Relaxed surfaces of CaNd3Sc4Te8 (R3m)

Miller indices refer to the conventional cell with roughly a = 8.4 Å, c = 22.7 Å. A slab's termination, or an adsorbate's site, needn't be the most stable one. Unless it was free, the lattice is the bulk crystal's, which may come from another functional.

A (10-11) slab (2 Ca, 6 Nd, 8 Sc and 16 Te atoms), relaxed in r2SCAN with the first 16 atoms held:
32
Lattice="8.3621 0 0 -4.181 8.0012 0 0 0 27.5698" pbc="T T F"
Sc 4.181 3.692 11.183
Sc 0 3.755 11.184
Te -2.141 5.713 11.861
Te 2.141 5.713 11.861
Ca 0 0.002 12.372
Nd 0 7.914 12.4
Te 2.081 2.299 12.905
Te 6.281 2.299 12.905
Sc -2.073 4.793 14.664
Sc 2.073 4.793 14.664
Te 4.181 6.779 15.231
Te 0 6.766 15.296
Nd 2.09 1.006 15.853
Nd 6.272 1.006 15.853
Te 0 3.369 16.371
Te 4.181 3.396 16.373
Te 0 4.675 7.882
Te 4.181 4.689 7.921
Sc 2.077 2.85 8.586
Sc 6.285 2.85 8.586
Nd -2.055 6.677 9.044
Nd 2.055 6.677 9.044
Te 0 1.024 9.402
Te 4.181 1.066 9.442
Sc 4.181 5.921 18.147
Sc 0 5.916 18.158
Te -2.057 7.973 18.871
Te 2.057 7.973 18.871
Nd 0 2.243 19.197
Ca 4.181 2.273 19.271
Te -2.094 4.471 19.776
Te 2.094 4.471 19.776

A (10-11) slab (2 Ca, 6 Nd, 8 Sc and 16 Te atoms), relaxed in r2SCAN with the first 16 atoms held:
32
Lattice="8.3621 0 0 -4.181 8.0012 0 0 0 27.6145" pbc="T T F"
Sc -2.073 4.793 11.241
Sc 2.073 4.793 11.241
Te 4.181 6.779 11.807
Te 0 6.766 11.872
Nd 2.09 1.006 12.429
Nd 6.272 1.006 12.429
Te 0 3.369 12.947
Te 4.181 3.396 12.95
Sc 0 5.877 14.664
Sc 4.181 5.94 14.665
Te -2.04 7.898 15.342
Te 2.04 7.898 15.342
Nd 0 2.098 15.881
Ca 4.181 2.186 15.853
Te -2.1 4.484 16.387
Te 2.1 4.484 16.387
Te -2.121 5.923 8.014
Te 2.121 5.923 8.014
Sc 0 4.109 8.63
Sc 4.181 4.016 8.659
Ca 4.181 7.94 9.019
Nd 0 7.927 9.111
Te 2.052 2.24 9.475
Te 6.31 2.24 9.475
Sc -2.142 6.981 18.183
Sc 2.142 6.981 18.183
Te 4.181 1.029 18.812
Te 0 1.003 18.937
Nd 2.074 3.304 19.202
Nd 6.288 3.304 19.202
Te 0 5.55 19.831
Te 4.181 5.504 19.855

A (20-25) slab (4 Ca, 12 Nd, 16 Sc and 32 Te atoms), relaxed in r2SCAN with the first 32 atoms held:
64
Lattice="8.3621 0 0 -4.181 19.4537 0 0 0 24.7982" pbc="T T F"
Te 0 7.555 10.62
Te 4.181 7.582 10.613
Te -2.081 17.299 10.6
Te 2.081 17.299 10.6
Ca 0 14.962 10.916
Nd 2.09 5.162 10.974
Nd 6.272 5.162 10.974
Nd 4.181 14.889 10.974
Te 0 2.859 11.183
Te 4.181 2.869 11.249
Sc 0 10.51 11.335
Sc 4.181 10.569 11.313
Te -2.04 12.64 11.251
Te 2.04 12.64 11.251
Sc 2.108 0.802 11.359
Sc 6.254 0.802 11.359
Te -2.1 9.818 13.439
Te 2.1 9.818 13.439
Te 0 0.102 13.452
Te 4.181 0.075 13.46
Nd 0 7.409 13.814
Ca 4.181 7.482 13.756
Nd -2.09 17.136 13.814
Nd 2.09 17.136 13.814
Te 0 14.833 14.023
Te 2.141 5.16 14.091
Te 6.222 5.16 14.091
Te 4.181 14.843 14.089
Sc 4.181 3.029 14.175
Sc 0 3.089 14.153
Sc -2.108 12.775 14.198
Sc 2.108 12.775 14.198
Te 2.119 5.416 7.8
Te 6.243 5.416 7.8
Te 0 15.087 7.8
Te 4.181 15.121 7.791
Te 2.051 0.653 8.097
Te 6.311 0.653 8.097
Ca 0 3.124 8.081
Te 0 10.326 8.066
Te 4.181 10.326 8.066
Nd 4.181 3.056 8.225
Nd -2.1 12.741 8.227
Nd 2.1 12.741 8.227
Sc 2.087 8.356 8.774
Sc 6.275 8.356 8.774
Sc 4.181 18.064 8.778
Sc 0 18.174 8.775
Te 2.107 2.362 16.435
Te 6.255 2.362 16.435
Nd -2.045 9.605 16.508
Nd 2.045 9.605 16.508
Te 0 12.122 16.483
Te 4.181 12.064 16.492
Nd 0 19.276 16.499
Ca 4.181 19.426 16.549
Sc 0 15.124 16.745
Sc 1.907 5.335 16.789
Sc 6.455 5.335 16.789
Sc 4.181 15.052 16.78
Te 4.181 7.207 17.079
Te -2.13 17.027 17.176
Te 2.13 17.027 17.176
Te 0 7.361 17.252

A (11-20) slab (3 Ca, 9 Nd, 12 Sc and 24 Te atoms), relaxed in r2SCAN:
48
Lattice="9.0278 0 0 1.2822 12.2385 0 0 0 28.1632" pbc="T T F"
Te 9.311 10.208 7.537
Te 6.023 8.174 7.609
Nd 3.095 9.153 8.054
Sc 6.727 10.801 8.524
Te 6.1 1.187 9.549
Te 2.17 6.982 9.833
Te 8.072 5.247 9.907
Ca 5.216 6.246 9.876
Sc 8.411 8.335 9.851
Te 4.18 11.253 9.924
Nd 10.133 12.065 9.954
Sc 3.533 1.685 10.684
Nd 6.984 3.073 11.892
Te 4.041 4.161 11.949
Sc 6.526 11.376 11.931
Te 0.986 2.119 11.982
Sc 1.201 5.214 11.953
Te 6.215 8.301 11.985
Nd 3.132 9.078 12.047
Te 9.252 10.165 12.098
Ca 0.071 0.004 14.082
Te 6.206 0.962 14.082
Sc 3.466 1.957 14.082
Te 8.071 5.151 14.082
Nd 5.068 6.195 14.082
Te 2.051 7.01 14.082
Sc 8.398 8.194 14.082
Te 4.324 11.262 14.082
Nd 3.132 9.078 16.116
Te 9.252 10.165 16.065
Te 0.986 2.119 16.181
Te 4.041 4.161 16.215
Sc 1.201 5.214 16.211
Te 6.215 8.301 16.179
Sc 6.526 11.376 16.232
Nd 6.984 3.073 16.271
Sc 3.533 1.685 17.479
Te 4.18 11.253 18.24
Nd 10.133 12.065 18.209
Te 8.072 5.247 18.256
Ca 5.216 6.246 18.287
Te 2.17 6.982 18.331
Sc 8.411 8.335 18.312
Te 6.1 1.187 18.614
Sc 6.727 10.801 19.639
Nd 3.095 9.153 20.109
Te 6.023 8.174 20.554
Te 9.311 10.208 20.626

A (21-31) slab (4 Ca, 12 Nd, 16 Sc and 32 Te atoms), relaxed in r2SCAN with the first 24 atoms held:
64
Lattice="9.0278 0 0 -2.5905 18.8279 0 0 0 27.0514" pbc="T T F"
Sc 3.328 2.054 11.826
Sc 6.491 11.449 11.848
Te 0.199 10.358 12.027
Te 6.055 0.884 12.092
Ca 0.001 0.001 12.293
Nd 3.141 9.367 12.305
Te 6.229 8.482 12.516
Te 0.411 17.907 12.503
Sc 1.336 5.474 13.173
Sc 4.57 14.867 13.196
Te -1.749 13.776 13.444
Te 4.072 4.414 13.483
Nd 7.014 3.4 13.663
Nd 1.205 12.814 13.663
Te 1.074 2.511 13.856
Te 4.268 11.918 13.867
Sc -0.544 8.949 14.543
Sc 2.618 18.343 14.566
Te 5.354 17.253 14.745
Te 2.182 7.779 14.81
Ca 5.156 6.896 15.011
Nd -0.731 16.262 15.022
Te 8.156 5.974 15.221
Te 2.356 15.377 15.233
Te 6.136 0.036 7.623
Te 0.284 16.882 8.316
Nd 6.378 17.932 8.377
Sc 3.548 0.854 8.476
Te 4.208 3.632 8.966
Te -1.533 12.838 9.204
Nd 6.944 2.329 9.628
Te 4.189 10.859 9.719
Ca 1.33 11.959 9.699
Te 1.026 1.553 9.789
Sc 1.607 4.359 9.908
Sc 4.908 13.575 10.042
Sc 2.484 17.595 10.304
Te 2.28 7.066 10.378
Te 5.305 16.399 10.721
Nd -0.732 15.358 10.935
Nd 5.038 5.834 11.035
Te 8.053 4.926 11.073
Te 2.313 14.471 11.145
Sc -0.329 7.684 11.289
Sc 3.18 3.122 15.921
Sc 6.504 12.299 15.889
Te 5.906 1.881 16.214
Nd 3.28 10.369 16.317
Te 0.284 11.264 16.302
Nd 8.89 0.915 16.408
Te 2.908 0.013 16.544
Te 6.223 9.396 16.495
Sc 1.617 5.72 16.703
Sc 4.553 15.837 17.276
Nd 7.073 4.306 17.543
Te -1.681 14.593 17.563
Te 4.247 5.456 17.682
Ca 1.346 13.788 17.729
Te 4.247 12.844 17.902
Sc 2.833 18.456 18.008
Te 0.949 3.344 18.133
Nd -0.768 17.121 18.818
Te 5.417 18.183 19.06
Te 2.105 16.177 19.541
